Relaxed structures from a DFT study of Ag substituting for Si at the Σ11 (113)[1-10] symmetric tilt grain boundary in fluorite CoSi2

They can include metastable forms and reference structures, such as a clean host or a free molecule. Learned potentials proposed many of the starting structures, and made any amorphous part.

A slab (60 Co and 120 Si atoms, net moment 2.7 μB), relaxed in r2SCAN with the first 26 atoms held:
180
Lattice="9.3966 6.233 0 -5.638 6.233 0 0 0 36.9" pbc="T T F"
Si 1.898 6.158 16.86
Si 3.777 12.391 16.86
Si -1.894 6.297 16.988
Si 5.623 6.297 16.988
Co -0.006 2.196 17.152
Co 1.874 8.429 17.152
Si -3.769 4.502 17.34
Si 3.748 4.502 17.34
Si -0.004 4.662 17.339
Si 1.875 10.895 17.339
Co -3.834 6.801 18.39
Co 3.683 6.801 18.39
Co 0.057 6.857 18.439
Co 7.574 6.857 18.439
Si -1.757 2.994 18.504
Si 1.75 2.966 18.503
Si 0.123 9.226 18.504
Si 3.63 9.199 18.503
Si -3.775 4.689 19.567
Si 3.742 4.689 19.567
Si 0.009 4.753 19.599
Si 1.889 10.986 19.599
Si -1.894 6.41 19.857
Si 5.624 6.41 19.857
Si 0.006 0.122 19.954
Si 1.886 6.355 19.954
Si 4.421 3.818 6.447
Si -0.029 3.275 6.479
Si 1.806 9.539 6.497
Co 0.056 5.575 6.818
Co 7.492 5.561 6.849
Si 1.725 1.718 7.23
Si 0.118 7.885 7.158
Si 7.617 7.88 7.221
Si 3.618 7.953 7.258
Si -1.76 6.212 7.94
Si 5.629 6.035 7.974
Si 1.897 6.194 7.967
Si 3.756 12.425 7.954
Co -1.884 8.486 8.135
Co 5.583 8.317 8.238
Co -0.008 2.204 8.607
Co 1.861 8.424 8.575
Si -3.808 4.344 8.706
Si 0.028 4.454 8.751
Si 3.769 4.461 8.77
Si 1.87 10.682 8.796
Si -1.974 2.715 9.566
Si 1.948 2.739 9.589
Si 3.786 8.944 9.624
Si -0.061 8.961 9.609
Co -1.937 5.024 9.843
Co 1.916 5.01 9.941
Co 3.781 11.216 9.944
Co 5.609 5.003 9.995
Si -1.89 7.295 10.301
Si 5.625 7.272 10.348
Si -0.002 0.979 10.451
Si 1.873 7.243 10.46
Si -0.023 5.564 11.101
Si 7.515 5.58 11.143
Si -3.756 5.57 11.154
Si 3.76 5.579 11.215
Co 1.91 1.595 11.592
Co -0.047 7.808 11.599
Co 3.778 7.825 11.63
Co 7.492 7.838 11.594
Si -1.895 3.892 11.924
Si 1.89 3.879 11.963
Si 5.621 3.859 11.993
Si 3.764 10.11 11.969
Si -0.002 2.162 12.785
Si -1.886 8.395 12.835
Si 1.862 8.392 12.796
Si 5.641 8.396 12.829
Co -0.012 4.467 13.099
Co 1.877 10.7 13.129
Co 3.749 4.446 13.197
Co -3.754 4.457 13.162
Si -3.762 6.719 13.607
Si -0.003 6.713 13.613
Si 3.751 6.713 13.63
Si 7.519 6.721 13.609
Si -1.876 5.023 14.336
Si 1.855 5.026 14.34
Si 3.752 11.261 14.338
Si 5.642 5.026 14.353
Co 0 1.05 14.869
Co -1.882 7.258 14.886
Co 1.868 7.279 14.876
Co 5.64 7.265 14.887
Si 3.761 3.307 15.145
Si -0.011 3.358 15.054
Si 1.87 9.587 15.065
Si 5.642 9.552 15.128
Si 1.945 1.594 16.059
Si -0.084 7.848 16.078
Si 3.825 7.83 16.057
Si 7.439 7.852 16.072
Co -1.856 3.932 16.396
Co 1.843 3.879 16.382
Co 5.66 3.927 16.402
Co 3.726 10.113 16.381
Co 1.867 4.015 20.518
Co -1.875 4.078 20.5
Co 5.641 4.078 20.496
Co 3.748 10.249 20.519
Si 1.88 1.736 20.759
Si -0.008 7.999 20.758
Si 3.756 7.971 20.76
Si 7.516 8 20.758
Si -0.013 3.451 21.747
Si 3.764 3.456 21.741
Si 1.865 9.685 21.745
Si 5.645 9.692 21.741
Co -1.884 7.414 21.931
Co 1.871 7.413 21.949
Co 5.639 7.415 21.925
Co 0.001 1.181 21.955
Si -1.886 5.172 22.521
Si 1.877 5.164 22.509
Si 5.631 5.171 22.515
Si 3.754 11.398 22.51
Si 3.76 6.846 23.193
Si -3.755 6.854 23.223
Si -0.01 6.861 23.227
Si 7.513 6.858 23.216
Co -3.764 4.593 23.718
Co 0 4.598 23.706
Co 3.755 4.593 23.713
Co 1.872 10.833 23.706
Si 0.002 2.297 24.027
Si -1.891 8.52 24.03
Si 1.86 8.532 24.014
Si 5.63 8.52 24.022
Si -1.876 4.015 24.88
Si 1.876 4.007 24.88
Si 5.636 4.024 24.888
Si 3.748 10.244 24.874
Co 3.726 7.936 25.206
Co -0.004 7.978 25.248
Co 7.529 7.964 25.235
Co 1.865 1.712 25.258
Si -3.769 5.706 25.704
Si 0.034 5.728 25.68
Si 3.747 5.698 25.703
Si 7.536 5.718 25.683
Si 5.63 7.4 26.403
Si -0.025 1.17 26.501
Si -1.877 7.427 26.479
Si 1.866 7.394 26.468
Co 1.864 5.124 26.919
Co -1.819 5.173 26.885
Co 5.671 5.165 26.916
Co 3.722 11.363 26.933
Si 3.708 9.065 27.14
Si 1.832 2.817 27.205
Si -1.882 2.872 27.226
Si 0.01 9.108 27.238
Si 3.823 4.536 28.029
Si -3.688 4.598 27.996
Si 1.818 10.777 28.137
Si -0.065 4.557 28.164
Co 5.564 8.593 28.317
Co 1.884 8.523 28.524
Co -1.889 8.563 28.487
Co -0.057 2.296 28.57
Si 0.019 0.06 28.921
Si -1.893 6.279 28.923
Si 1.828 6.29 28.916
Si 5.674 6.346 28.9
Co 1.903 4.007 29.19
Co 3.78 10.188 29.21
Si -0.032 7.931 29.465
Si 1.896 1.688 29.634
Si 3.783 7.913 29.633
Si 7.379 8.043 29.58
Co -3.773 5.658 29.957
Co 3.744 5.652 30.025
Si 5.776 9.707 30.413
